Relaxed crystal structures

Sc2UO6 (P42/mnm), relaxed in r2SCAN:
{"group": "P4_2/mnm", "cell": {"a": 4.857, "c": 9.815}, "sites": [["Sc", "4e", 0, 0, 0.3348], ["U", "2a", 0, 0, 0], ["O", "4f", 0.3048, 0.3048, 0], ["O", "8j", 0.3092, 0.3092, 0.3356]]}

Sc2UO6 (P321), relaxed in r2SCAN:
{"group": "P321", "cell": {"a": 9.185, "c": 4.728}, "sites": [["Sc", "3e", 0.3625, 0, 0], ["Sc", "3f", 0.6986, 0, 0.5], ["U", "1a", 0, 0, 0], ["U", "2d", "1/3", "2/3", 0.5028], ["O", "6g", 0.1235, 0.9012, 0.7732], ["O", "6g", 0.4266, 0.5384, 0.7335], ["O", "6g", 0.2274, 0.7835, 0.2726]]}

Sc2TeO6 (P42/mnm), relaxed in r2SCAN:
{"group": "P4_2/mnm", "cell": {"a": 4.739, "c": 9.46}, "sites": [["Sc", "4e", 0, 0, 0.3351], ["Te", "2a", 0, 0, 0], ["O", "4f", 0.2889, 0.2889, 0], ["O", "8j", 0.3117, 0.3117, 0.3463]]}
